Relaxed point defects in Sn13Ge4 (Fd-3m)

Each is one defect in a periodic cell, named by the atoms that it adds and removes. Nearby atoms may have rearranged, and its site needn't be the most stable one. Unless it was free, the lattice is the bulk crystal's, which may come from another functional.

One Sn vacancy (Ge16Sn51, charge -2), relaxed in r2SCAN:
67
Lattice="-8.5541 -8.5541 0 8.5541 -8.5541 0 0 0 17.1081" pbc="T T T"
Ge 0.634 -13.39 0.597
Ge -4.842 -7.924 0.602
Sn 1.165 -10.838 1.148
Sn -1.9 -13.97 1.164
Sn -5.415 -10.465 1.164
Sn -2.298 -7.396 1.158
Sn 5.465 -9.639 1.996
Sn -1.088 -3.089 1.992
Sn -6.271 -6.272 2.184
Sn -3.146 -11.698 2.343
Sn -1.136 -9.693 2.346
Sn 3.189 -10.899 3.135
Sn -2.391 -5.348 3.119
Sn 6.75 -7.389 3.207
Sn 1.166 -1.822 3.208
Ge -7.755 -7.774 3.853
Ge 3.681 -13.401 4.025
Ge -3.708 -12.274 4.875
Ge -0.605 -9.143 4.894
Sn 1.935 -9.796 5.437
Sn -1.27 -6.603 5.407
Sn 5.436 -6.262 5.446
Sn 2.298 -3.146 5.439
Sn -2.155 -10.725 6.403
Sn -6.971 -7.007 6.454
Sn 3.102 -7.457 6.565
Sn 1.074 -5.456 6.563
Sn 1.945 -12.108 7.192
Sn -3.557 -6.672 7.228
Sn -1.079 -14.762 7.438
Sn -6.219 -9.672 7.425
Ge -0.612 -12.209 7.981
Ge -3.673 -9.231 7.982
Ge 3.64 -8.05 9.104
Ge 0.492 -4.916 9.108
Sn 3.079 -10.661 9.508
Sn -2.124 -5.483 9.524
Sn 6.194 -7.461 9.646
Sn 1.083 -2.362 9.652
Sn -1.156 -11.719 10.528
Sn -3.163 -9.739 10.532
Sn 2.1 -6.455 10.639
Sn 5.368 -11.736 10.828
Sn 7.37 -9.729 10.867
Sn 1.163 -10.535 11.629
Sn -1.99 -7.412 11.632
Sn -2.354 -14.019 11.661
Sn -5.473 -10.913 11.666
Ge 0.562 -7.988 12.195
Ge 3.654 -4.907 12.21
Ge -3.676 -3.68 13.404
Ge -0.599 -0.598 13.409
Sn -1.138 -15.154 13.958
Sn 2.336 -11.673 13.951
Sn -6.606 -9.692 13.964
Sn -3.122 -6.229 13.956
Sn 1.137 -7.413 14.745
Sn 3.144 -5.412 14.779
Sn -2.135 -2.135 14.975
Sn 1.144 -13.952 15.151
Sn -5.405 -7.406 15.155
Sn 2.343 -9.677 15.96
Sn 5.436 -6.587 15.985
Sn -1.127 -6.222 15.971
Sn 1.961 -3.118 15.984
Ge 4.89 -9.132 16.539
Ge -0.582 -3.666 16.538

One Sn vacancy (Ge16Sn51, charge -4), relaxed in r2SCAN:
67
Lattice="-8.5541 -8.5541 0 8.5541 -8.5541 0 0 0 17.1081" pbc="T T T"
Ge 0.597 -13.424 0.613
Ge -4.87 -7.953 0.612
Sn -1.952 -13.983 1.16
Sn 1.157 -10.875 1.179
Sn -5.429 -10.501 1.164
Sn -2.325 -7.409 1.186
Sn 5.4 -9.716 1.993
Sn -1.145 -3.169 1.993
Sn -6.372 -6.374 2.188
Sn -3.144 -11.697 2.353
Sn -1.133 -9.695 2.376
Sn 3.15 -10.984 3.204
Sn 6.64 -7.433 3.161
Sn -2.431 -5.408 3.194
Sn 1.122 -1.912 3.175
Ge 0.645 -16.457 3.78
Ge -4.97 -4.985 4.082
Ge -3.689 -12.254 4.902
Ge -0.585 -9.136 4.928
Sn 1.942 -9.832 5.526
Sn -1.266 -6.597 5.518
Sn 5.433 -6.259 5.455
Sn 2.322 -3.105 5.461
Sn 1.608 -15.467 6.186
Sn -2.135 -10.697 6.455
Sn 3.109 -7.451 6.583
Sn 1.106 -5.426 6.58
Sn 2.148 -12.188 7.248
Sn -3.621 -6.386 7.257
Sn -1.011 -14.849 7.368
Sn -6.239 -9.536 7.363
Ge -0.515 -12.265 7.93
Ge -3.666 -9.052 7.928
Ge 3.676 -7.999 9.134
Ge 0.566 -4.858 9.13
Sn 3.097 -10.597 9.53
Sn -2.019 -5.474 9.532
Sn 6.227 -7.412 9.637
Sn 1.142 -2.287 9.621
Sn -1.133 -11.701 10.453
Sn -3.135 -9.691 10.458
Sn 2.133 -6.416 10.656
Sn 7.388 -9.714 10.847
Sn -3.163 -3.177 10.815
Sn 1.164 -10.524 11.631
Sn -1.956 -7.395 11.634
Sn -2.322 -13.981 11.66
Sn -5.427 -10.859 11.655
Ge 0.587 -7.975 12.204
Ge 3.682 -4.863 12.21
Ge -3.683 -3.687 13.389
Ge -0.603 -0.603 13.401
Sn -1.142 -15.157 13.961
Sn 2.323 -11.685 13.95
Sn -6.607 -9.695 13.962
Sn -3.136 -6.24 13.952
Sn 1.134 -7.421 14.759
Sn 3.14 -5.414 14.764
Sn -2.143 -2.147 14.963
Sn 1.135 -13.962 15.17
Sn -5.418 -7.413 15.171
Sn 2.321 -9.701 15.974
Sn 5.418 -6.61 15.976
Sn -1.151 -6.245 15.979
Sn 1.948 -3.134 15.976
Ge 4.873 -9.164 16.535
Ge -0.603 -3.688 16.532

One Sn vacancy (Ge16Sn51, charge -1, atomic moments summing to 0.6 μB), relaxed in r2SCAN:
67
Lattice="-8.5541 -8.5541 0 8.5541 -8.5541 0 0 0 17.1081" pbc="T T T"
Ge 0.608 -13.367 0.582
Ge -4.878 -7.921 0.608
Sn 1.118 -10.803 1.117
Sn -1.914 -13.966 1.153
Sn -5.41 -10.477 1.155
Sn -2.357 -7.343 1.198
Sn 5.463 -9.638 1.964
Sn -1.129 -3.117 1.999
Sn 2.204 -14.848 2.169
Sn -3.14 -11.695 2.344
Sn -1.172 -9.652 2.344
Sn 3.14 -10.813 3.087
Sn 6.734 -7.399 3.183
Sn -2.506 -5.314 3.2
Sn 1.157 -1.89 3.174
Ge -7.79 -7.865 3.8
Ge 3.516 -13.31 3.995
Ge -3.68 -12.287 4.878
Ge -0.649 -9.093 4.891
Sn 1.929 -9.618 5.346
Sn 5.49 -6.262 5.445
Sn 2.302 -3.215 5.401
Sn -1.369 -6.583 5.468
Sn -2.11 -10.744 6.411
Sn -6.93 -7.279 6.362
Sn 3.125 -7.38 6.584
Sn 1.026 -5.457 6.582
Sn 2.075 -11.845 7.144
Sn -0.952 -14.783 7.39
Sn -6.208 -9.833 7.445
Sn -3.604 -6.744 7.358
Ge -0.48 -12.225 7.933
Ge -3.688 -9.329 8.013
Ge 3.693 -7.998 9.104
Ge 0.48 -4.935 9.13
Sn 3.128 -10.583 9.542
Sn 6.265 -7.436 9.618
Sn -2.132 -5.485 9.585
Sn 1.078 -2.397 9.705
Sn -1.093 -11.739 10.488
Sn -3.127 -9.779 10.556
Sn 2.115 -6.454 10.652
Sn 5.378 -11.719 10.852
Sn 7.378 -9.717 10.879
Sn -2.326 -14.013 11.645
Sn 1.185 -10.527 11.631
Sn -5.451 -10.923 11.688
Sn -1.983 -7.437 11.659
Ge 0.573 -7.991 12.205
Ge 3.678 -4.914 12.212
Ge -3.668 -3.689 13.417
Ge -0.592 -0.595 13.417
Sn 2.346 -11.676 13.948
Sn -1.134 -15.151 13.953
Sn -6.602 -9.695 13.971
Sn -3.123 -6.239 13.973
Sn 1.129 -7.409 14.754
Sn 3.142 -5.417 14.774
Sn -2.128 -2.139 14.977
Sn 1.139 -13.943 15.145
Sn -5.42 -7.403 15.16
Sn 2.344 -9.672 15.943
Sn 5.432 -6.585 15.972
Sn -1.137 -6.226 15.997
Sn 1.959 -3.128 15.982
Ge 4.889 -9.13 16.518
Ge -0.583 -3.675 16.547

One Sn vacancy (Ge16Sn51, charge -3, atomic moments summing to 0.6 μB), relaxed in r2SCAN:
67
Lattice="-8.5541 -8.5541 0 8.5541 -8.5541 0 0 0 17.1081" pbc="T T T"
Ge 0.587 -13.416 0.584
Ge -4.861 -7.966 0.585
Sn -1.951 -13.983 1.155
Sn 1.153 -10.874 1.169
Sn -5.427 -10.503 1.159
Sn -2.327 -7.406 1.18
Sn 5.401 -9.709 2.004
Sn -1.147 -3.16 2.002
Sn -6.36 -6.363 2.122
Sn -3.146 -11.699 2.351
Sn -1.133 -9.692 2.368
Sn 3.141 -10.986 3.197
Sn 6.657 -7.426 3.17
Sn -2.445 -5.409 3.194
Sn 1.129 -1.903 3.176
Ge -7.871 -7.875 3.742
Ge 3.551 -13.554 4.022
Ge -3.689 -12.255 4.896
Ge -0.588 -9.135 4.917
Sn 1.939 -9.825 5.515
Sn -1.276 -6.603 5.506
Sn 5.443 -6.252 5.452
Sn 2.318 -3.115 5.453
Sn -6.967 -6.975 6.208
Sn -2.132 -10.701 6.437
Sn 3.113 -7.449 6.573
Sn 1.099 -5.432 6.574
Sn 2.093 -12.145 7.272
Sn -3.594 -6.482 7.293
Sn -1.017 -14.758 7.389
Sn -6.181 -9.576 7.383
Ge -0.527 -12.199 7.968
Ge -3.627 -9.103 7.964
Ge 3.681 -7.999 9.12
Ge 0.558 -4.86 9.121
Sn 3.104 -10.593 9.543
Sn -2.032 -5.461 9.547
Sn 6.241 -7.419 9.629
Sn 1.129 -2.289 9.627
Sn -1.135 -11.698 10.498
Sn -3.137 -9.702 10.501
Sn 2.132 -6.42 10.649
Sn -3.163 -3.17 10.828
Sn 7.387 -9.711 10.856
Sn 1.17 -10.515 11.639
Sn -1.959 -7.393 11.64
Sn -2.329 -13.99 11.658
Sn -5.441 -10.873 11.658
Ge 0.585 -7.969 12.201
Ge 3.679 -4.872 12.209
Ge -3.68 -3.682 13.399
Ge -0.605 -0.605 13.408
Sn -1.148 -15.162 13.957
Sn 2.329 -11.679 13.952
Sn -6.613 -9.7 13.962
Sn -3.13 -6.233 13.955
Sn 1.133 -7.419 14.756
Sn 3.139 -5.416 14.764
Sn -2.143 -2.146 14.975
Sn 1.132 -13.96 15.146
Sn -5.416 -7.414 15.148
Sn 2.326 -9.696 15.974
Sn 5.415 -6.61 15.975
Sn -1.147 -6.241 15.981
Sn 1.946 -3.137 15.978
Ge 4.874 -9.158 16.545
Ge -0.601 -3.687 16.542

One Ge vacancy (Ge15Sn52, charge -2), relaxed in r2SCAN:
67
Lattice="-8.5541 -8.5541 0 8.5541 -8.5541 0 0 0 17.1081" pbc="T T T"
Ge -4.862 -8.094 0.518
Ge 0.635 -13.441 0.617
Sn -1.918 -13.992 1.148
Sn 1.203 -10.905 1.245
Sn -5.451 -10.603 1.154
Sn -2.362 -7.484 1.161
Sn 5.275 -9.729 2.054
Sn -6.218 -6.407 2.104
Sn -1.353 -3.275 2.078
Sn -3.135 -11.728 2.349
Sn -1.13 -9.731 2.345
Sn 6.628 -7.456 3.132
Sn 1.042 -2.028 3.123
Sn -2.896 -5.583 3.265
Sn 3.134 -11.195 3.358
Ge -7.899 -7.959 3.586
Ge -3.679 -12.229 4.897
Ge -0.616 -9.107 4.881
Sn 1.934 -9.599 5.377
Sn -1.184 -6.563 5.389
Sn 5.461 -6.23 5.418
Sn 2.326 -3.091 5.424
Sn 3.428 -13.672 5.769
Sn -7.207 -7.21 6.063
Sn -2.133 -10.665 6.426
Sn 3.151 -7.373 6.609
Sn 1.127 -5.39 6.573
Sn 1.993 -11.639 7.341
Sn -1.024 -14.757 7.369
Sn -6.205 -9.576 7.366
Sn -3.172 -6.511 7.414
Ge -0.552 -12.202 7.95
Ge -3.661 -9.084 7.96
Ge 3.726 -7.937 9.148
Ge 0.614 -4.829 9.132
Sn 3.154 -10.497 9.662
Sn 6.288 -7.398 9.658
Sn -1.925 -5.402 9.69
Sn 1.157 -2.259 9.65
Sn -1.118 -11.677 10.496
Sn -3.127 -9.676 10.5
Sn 2.158 -6.392 10.682
Sn 5.41 -11.695 10.892
Sn -1.142 -1.141 10.887
Sn -2.298 -13.97 11.684
Sn -5.416 -10.862 11.682
Sn 1.163 -10.495 11.683
Sn -1.926 -7.403 11.683
Ge 0.616 -7.951 12.235
Ge 3.708 -4.858 12.238
Ge 7.931 -9.175 13.448
Ge -3.697 -3.7 13.44
Sn -1.144 -15.173 13.984
Sn 2.311 -11.696 13.981
Sn -6.64 -9.743 13.982
Sn -3.142 -6.255 13.966
Sn 1.14 -7.433 14.797
Sn 3.142 -5.429 14.784
Sn 6.389 -10.717 15.026
Sn -5.432 -7.458 15.122
Sn 1.139 -13.987 15.17
Sn 2.307 -9.72 16.011
Sn 5.412 -6.626 15.995
Sn -1.165 -6.282 15.998
Sn 1.884 -3.196 15.995
Ge 4.846 -9.167 16.575
Ge -0.666 -3.733 16.615

One Ge vacancy (Ge15Sn52, charge -4), relaxed in r2SCAN:
67
Lattice="-8.5541 -8.5541 0 8.5541 -8.5541 0 0 0 17.1081" pbc="T T T"
Ge 0.648 -13.444 0.665
Ge -4.888 -7.941 0.652
Sn -1.918 -13.982 1.164
Sn -5.428 -10.496 1.17
Sn 1.234 -10.885 1.263
Sn -2.342 -7.348 1.259
Sn 5.368 -9.735 1.994
Sn -1.202 -3.248 2.007
Sn -3.14 -11.703 2.331
Sn -1.13 -9.696 2.336
Sn -6.219 -6.263 2.346
Sn 6.638 -7.464 3.126
Sn 1.076 -1.968 3.144
Sn 3.283 -11.297 3.276
Sn -2.896 -5.295 3.255
Ge -7.914 -7.952 3.68
Ge -3.699 -12.251 4.877
Ge -0.584 -9.129 4.881
Sn 1.98 -9.723 5.349
Sn -1.195 -6.546 5.297
Sn 5.413 -6.255 5.4
Sn 2.305 -3.147 5.419
Sn -5.291 -5.29 5.656
Sn -7.313 -7.312 6.21
Sn -2.136 -10.693 6.405
Sn 3.114 -7.437 6.587
Sn 1.094 -5.441 6.574
Sn 2.001 -11.783 7.332
Sn -3.235 -6.532 7.33
Sn -1.118 -14.799 7.387
Sn -6.219 -9.661 7.39
Ge -0.571 -12.243 7.936
Ge -3.672 -9.109 7.935
Ge 3.691 -7.963 9.142
Ge 0.592 -4.863 9.135
Sn 3.126 -10.527 9.627
Sn -1.967 -5.436 9.631
Sn 6.238 -7.408 9.681
Sn 1.154 -2.307 9.675
Sn -1.125 -11.695 10.481
Sn -3.132 -9.69 10.481
Sn 2.143 -6.407 10.686
Sn -3.146 -3.15 10.852
Sn -1.14 -1.144 10.874
Sn -2.308 -13.972 11.696
Sn -5.413 -10.863 11.696
Sn 1.156 -10.51 11.676
Sn -1.951 -7.404 11.674
Ge 0.595 -7.962 12.234
Ge 3.696 -4.865 12.242
Ge -3.685 -3.687 13.407
Ge -0.592 -0.598 13.427
Sn -1.127 -15.155 13.992
Sn 2.323 -11.685 13.978
Sn -6.6 -9.69 13.993
Sn -3.134 -6.235 13.978
Sn 1.136 -7.421 14.792
Sn 3.143 -5.414 14.794
Sn -2.136 -2.151 14.975
Sn 1.143 -13.96 15.205
Sn -5.409 -7.414 15.204
Sn 2.324 -9.704 16.008
Sn 5.421 -6.613 15.996
Sn -1.152 -6.26 16.012
Sn 1.942 -3.139 15.997
Ge 4.879 -9.163 16.538
Ge -0.604 -3.7 16.542

One Ge vacancy (Ge15Sn52, charge +1, atomic moments summing to 0.5 μB), relaxed in r2SCAN:
67
Lattice="-8.5541 -8.5541 0 8.5541 -8.5541 0 0 0 17.1081" pbc="T T T"
Ge 0.5 -13.324 0.522
Ge -4.915 -8.058 0.517
Sn -2.011 -13.958 1.121
Sn 1.087 -10.794 1.133
Sn -5.476 -10.577 1.16
Sn -2.507 -7.275 1.332
Sn 1.844 -15.205 1.87
Sn 5.368 -9.644 1.92
Sn -1.301 -3.182 2.056
Sn -3.151 -11.672 2.346
Sn -1.209 -9.62 2.347
Sn 3.122 -10.877 3.097
Sn 6.553 -7.394 3.138
Sn 1.064 -2.041 3.161
Sn -2.73 -5.329 3.504
Ge 0.508 -16.597 3.699
Ge -3.649 -12.226 4.895
Ge -0.561 -9.14 4.869
Sn 1.989 -9.653 5.376
Sn 5.46 -6.213 5.447
Sn 2.361 -3.116 5.433
Sn -1.076 -6.606 5.464
Sn -5.072 -5.377 5.951
Sn -7.234 -7.306 6.126
Sn -2.071 -10.694 6.426
Sn 3.177 -7.395 6.61
Sn 1.19 -5.392 6.621
Sn 2.085 -11.723 7.293
Sn -1.027 -14.793 7.381
Sn -6.176 -9.642 7.395
Sn -3.033 -6.654 7.481
Ge -0.476 -12.251 7.92
Ge -3.63 -9.183 7.987
Ge 3.729 -7.97 9.139
Ge 0.641 -4.855 9.163
Sn 3.189 -10.534 9.645
Sn 6.286 -7.423 9.663
Sn -1.896 -5.406 9.739
Sn 1.179 -2.291 9.681
Sn -1.073 -11.715 10.472
Sn -3.088 -9.724 10.527
Sn 2.177 -6.431 10.698
Sn -3.12 -3.144 10.899
Sn -1.119 -1.151 10.881
Sn -2.302 -13.975 11.662
Sn -5.394 -10.874 11.7
Sn 1.186 -10.511 11.66
Sn -1.913 -7.433 11.707
Ge 3.705 -4.868 12.242
Ge 0.628 -7.973 12.255
Ge -3.671 -3.713 13.439
Ge -0.612 -0.614 13.433
Sn -1.155 -15.172 13.957
Sn 2.342 -11.7 13.954
Sn -6.638 -9.735 13.978
Sn -3.124 -6.265 13.988
Sn 1.095 -7.415 14.825
Sn 3.098 -5.414 14.78
Sn -2.153 -2.153 14.995
Sn 1.119 -13.968 15.119
Sn -5.443 -7.442 15.103
Sn 2.319 -9.699 15.944
Sn 5.382 -6.592 15.946
Sn 1.876 -3.171 15.995
Sn -1.209 -6.254 16.076
Ge 4.851 -9.133 16.486
Ge -0.666 -3.707 16.604

One Ge vacancy (Ge15Sn52, charge -1, atomic moments summing to 0.6 μB), relaxed in r2SCAN:
67
Lattice="-8.5541 -8.5541 0 8.5541 -8.5541 0 0 0 17.1081" pbc="T T T"
Ge -4.778 -8.161 0.472
Ge 0.694 -13.512 0.658
Sn -5.428 -10.646 1.133
Sn -2.269 -7.557 1.069
Sn -1.883 -14.018 1.165
Sn 1.287 -11 1.321
Sn -1.279 -3.301 2.021
Sn 5.356 -9.768 2.069
Sn -6.191 -6.571 2.098
Sn -3.103 -11.743 2.341
Sn -1.068 -9.775 2.339
Sn -2.84 -5.596 3.046
Sn 1.077 -2.049 3.118
Sn 6.63 -7.463 3.163
Sn 3.207 -11.129 3.498
Ge -7.911 -8.007 3.634
Ge -3.668 -12.215 4.892
Ge -0.632 -9.073 4.865
Sn -1.229 -6.515 5.299
Sn 5.451 -6.213 5.429
Sn 2.341 -3.082 5.427
Sn 1.891 -9.57 5.471
Sn 3.243 -13.576 5.832
Sn 1.292 -15.764 6.097
Sn -2.15 -10.622 6.424
Sn 3.133 -7.326 6.621
Sn 1.091 -5.36 6.55
Sn -3.211 -6.453 7.326
Sn -1.059 -14.74 7.395
Sn 1.918 -11.589 7.437
Sn -6.222 -9.567 7.367
Ge -3.69 -9.031 7.939
Ge -0.614 -12.181 7.974
Ge 0.583 -4.824 9.117
Ge 3.712 -7.911 9.154
Sn 1.139 -2.26 9.644
Sn 3.144 -10.461 9.71
Sn 6.272 -7.382 9.681
Sn -1.967 -5.374 9.65
Sn -1.151 -11.653 10.517
Sn -3.149 -9.643 10.482
Sn 2.138 -6.38 10.683
Sn 5.402 -11.679 10.899
Sn 7.405 -9.684 10.887
Sn -1.931 -7.378 11.649
Sn -2.303 -13.957 11.705
Sn -5.424 -10.862 11.667
Sn 1.142 -10.491 11.711
Ge 0.606 -7.943 12.238
Ge 3.699 -4.854 12.238
Ge 4.848 -12.252 13.442
Ge 7.927 -9.168 13.444
Sn -3.147 -6.254 13.937
Sn -1.141 -15.17 13.998
Sn 2.306 -11.696 14.009
Sn -6.646 -9.75 13.968
Sn 1.161 -7.46 14.802
Sn 3.155 -5.449 14.784
Sn 6.388 -10.716 15.016
Sn -5.419 -7.479 15.102
Sn 1.156 -14.007 15.186
Sn -1.145 -6.282 15.935
Sn 5.424 -6.636 16.014
Sn 1.895 -3.21 15.967
Sn 2.321 -9.744 16.065
Ge 4.863 -9.181 16.603
Ge -0.648 -3.741 16.562

One Ge vacancy (Ge15Sn52, charge -3, atomic moments summing to 0.6 μB), relaxed in r2SCAN:
67
Lattice="-8.5541 -8.5541 0 8.5541 -8.5541 0 0 0 17.1081" pbc="T T T"
Ge 0.641 -13.443 0.637
Ge -4.871 -8.036 0.571
Sn -1.917 -13.991 1.157
Sn -5.444 -10.561 1.161
Sn -2.356 -7.422 1.211
Sn 1.224 -10.897 1.262
Sn 5.31 -9.723 2.026
Sn -1.288 -3.252 2.04
Sn -6.226 -6.365 2.199
Sn -3.138 -11.719 2.34
Sn -1.13 -9.718 2.341
Sn 6.632 -7.46 3.135
Sn 1.059 -2.006 3.136
Sn -2.928 -5.43 3.247
Sn 3.221 -11.264 3.322
Ge -7.908 -7.964 3.64
Ge -3.687 -12.237 4.888
Ge -0.601 -9.107 4.878
Sn -1.206 -6.544 5.338
Sn 1.96 -9.658 5.352
Sn 5.439 -6.237 5.416
Sn 2.32 -3.113 5.43
Sn -5.201 -5.2 5.731
Sn 1.298 -15.807 6.139
Sn -2.13 -10.672 6.415
Sn 3.132 -7.403 6.595
Sn 1.107 -5.413 6.566
Sn 2 -11.699 7.336
Sn -1.065 -14.769 7.382
Sn -6.206 -9.609 7.383
Sn -3.202 -6.517 7.385
Ge -0.556 -12.212 7.945
Ge -3.659 -9.094 7.951
Ge 3.714 -7.942 9.144
Ge 0.609 -4.84 9.128
Sn 3.145 -10.504 9.643
Sn 6.268 -7.398 9.671
Sn -1.937 -5.412 9.663
Sn 1.159 -2.278 9.663
Sn -1.117 -11.682 10.491
Sn -3.125 -9.68 10.493
Sn 2.154 -6.393 10.681
Sn -3.144 -3.143 10.872
Sn -1.14 -1.141 10.883
Sn -2.299 -13.968 11.694
Sn -5.412 -10.86 11.691
Sn 1.166 -10.499 11.677
Sn -1.931 -7.4 11.676
Ge 0.612 -7.953 12.233
Ge 3.704 -4.859 12.241
Ge -3.693 -3.697 13.422
Ge -0.612 -0.616 13.441
Sn -1.138 -15.169 13.99
Sn 2.314 -11.694 13.977
Sn -6.624 -9.724 13.99
Sn -3.14 -6.25 13.967
Sn 1.138 -7.43 14.795
Sn 3.141 -5.426 14.789
Sn -2.156 -2.164 15.003
Sn 1.14 -13.978 15.185
Sn -5.424 -7.442 15.156
Sn 2.309 -9.719 16.01
Sn 5.414 -6.624 15.997
Sn -1.165 -6.281 16.003
Sn 1.906 -3.176 15.996
Ge 4.855 -9.168 16.556
Ge -0.641 -3.726 16.579

One interstitial Sn atom (Ge16Sn53, charge +1, atomic moments summing to 0.5 μB), loosely relaxed in r2SCAN:
69
Lattice="-8.5541 -8.5541 0 8.5541 -8.5541 0 0 0 17.1081" pbc="T T T"
Ge 0.524 -13.344 0.535
Ge -4.876 -7.961 0.627
Sn -1.99 -13.965 1.141
Sn 1.148 -10.823 1.121
Sn -5.425 -10.522 1.148
Sn -2.298 -7.411 1.12
Sn 5.412 -9.675 1.925
Sn -1.139 -3.109 1.927
Sn 2.065 -14.896 2.095
Sn -3.153 -11.685 2.346
Sn -1.145 -9.696 2.337
Sn 3.132 -10.829 3.133
Sn 6.601 -7.407 3.133
Sn -2.307 -5.408 3.149
Sn 1.14 -1.95 3.151
Ge -7.941 -7.951 3.695
Sn -4.353 -7.965 3.747
Ge -4.865 -4.866 3.68
Ge -3.693 -12.24 4.879
Ge -0.605 -9.14 4.88
Sn 1.949 -9.663 5.412
Sn -1.127 -6.596 5.439
Sn 5.418 -6.233 5.417
Sn 2.327 -3.125 5.423
Sn 1.142 -15.963 6.248
Sn 3.139 -13.952 6.236
Sn -2.152 -10.69 6.414
Sn 3.145 -7.407 6.619
Sn 1.157 -5.402 6.624
Sn -1.15 -14.786 7.425
Sn 1.935 -11.661 7.407
Sn -6.227 -9.692 7.421
Sn -3.142 -6.597 7.428
Ge -0.599 -12.239 7.955
Ge -3.688 -9.145 7.955
Ge 3.686 -7.962 9.162
Ge 0.595 -4.863 9.16
Sn 3.142 -10.507 9.688
Sn 6.225 -7.423 9.706
Sn -1.943 -5.415 9.708
Sn 1.138 -2.314 9.702
Sn -1.136 -11.697 10.499
Sn -3.135 -9.702 10.497
Sn 2.141 -6.415 10.698
Sn 5.413 -11.693 10.877
Sn -1.141 -1.142 10.887
Sn -2.328 -13.967 11.684
Sn -5.41 -10.865 11.693
Sn 1.136 -10.505 11.677
Sn -1.951 -7.427 11.684
Ge 0.591 -7.963 12.227
Ge 3.689 -4.859 12.231
Ge 4.864 -12.235 13.415
Ge 7.965 -9.136 13.423
Sn 2.33 -11.674 13.948
Sn -1.141 -15.146 13.959
Sn -6.606 -9.694 13.979
Sn -3.15 -6.232 13.958
Sn 1.15 -7.408 14.762
Sn 3.143 -5.408 14.768
Sn 6.409 -10.68 14.945
Sn 1.127 -13.94 15.128
Sn -5.435 -7.391 15.147
Sn 2.336 -9.677 15.937
Sn -1.13 -6.202 15.926
Sn 5.412 -6.595 15.955
Sn 1.95 -3.14 15.961
Ge 4.872 -9.136 16.484
Ge -0.597 -3.663 16.5

One interstitial Ge atom (Ge17Sn52, charge -2), loosely relaxed in r2SCAN:
69
Lattice="-8.5541 -8.5541 0 8.5541 -8.5541 0 0 0 17.1081" pbc="T T T"
Ge 0.568 -13.416 0.542
Ge -4.892 -7.926 0.655
Sn -1.951 -13.969 1.128
Sn 1.15 -10.91 1.171
Sn -5.449 -10.499 1.176
Sn -2.33 -7.412 1.181
Sn 5.445 -9.667 1.921
Sn -1.138 -3.152 1.933
Sn 2.044 -14.908 2.18
Sn -3.159 -11.704 2.316
Sn -1.141 -9.727 2.319
Sn 3.163 -10.823 3.136
Sn 6.635 -7.406 3.136
Sn -2.273 -5.417 3.202
Sn 1.119 -2.049 3.187
Ge 3.715 -13.33 3.724
Ge -7.953 -8.038 3.653
Ge 0.965 -13.197 4.353
Ge -3.677 -12.239 4.866
Ge -0.576 -9.177 4.854
Sn 1.965 -9.661 5.386
Sn 5.427 -6.222 5.404
Sn -1.058 -6.64 5.45
Sn 2.353 -3.1 5.488
Sn 1.18 -15.673 6.062
Sn -5.202 -5.303 6.308
Sn -2.12 -10.706 6.412
Sn 3.149 -7.396 6.615
Sn 1.167 -5.384 6.645
Sn 1.926 -11.668 7.333
Sn -1.114 -14.742 7.389
Sn -6.301 -9.535 7.389
Sn -3.011 -6.703 7.469
Ge -0.587 -12.211 7.978
Ge -3.707 -9.214 7.972
Ge 3.71 -7.963 9.157
Ge 0.625 -4.844 9.187
Sn 3.134 -10.523 9.652
Sn 6.269 -7.433 9.675
Sn -1.897 -5.434 9.724
Sn 1.191 -2.302 9.691
Sn -1.128 -11.691 10.53
Sn -3.128 -9.7 10.521
Sn 2.161 -6.414 10.705
Sn -3.132 -3.154 10.852
Sn -1.11 -1.169 10.877
Sn -2.321 -13.981 11.681
Sn -5.404 -10.865 11.725
Sn 1.156 -10.492 11.684
Sn -1.928 -7.428 11.717
Ge 3.701 -4.857 12.25
Ge 0.615 -7.954 12.253
Ge -3.662 -3.703 13.396
Ge -0.573 -0.609 13.415
Sn -1.109 -15.168 13.93
Sn 2.356 -11.667 13.948
Sn -6.592 -9.68 14
Sn -3.143 -6.251 13.98
Sn 1.158 -7.41 14.8
Sn 3.163 -5.407 14.794
Sn -2.12 -2.156 14.941
Sn 1.124 -13.922 15.102
Sn -5.439 -7.382 15.199
Sn 5.45 -6.61 15.945
Sn 2.325 -9.704 15.984
Sn -1.141 -6.245 15.978
Sn 1.963 -3.134 15.977
Ge 4.884 -9.157 16.476
Ge -0.583 -3.697 16.498
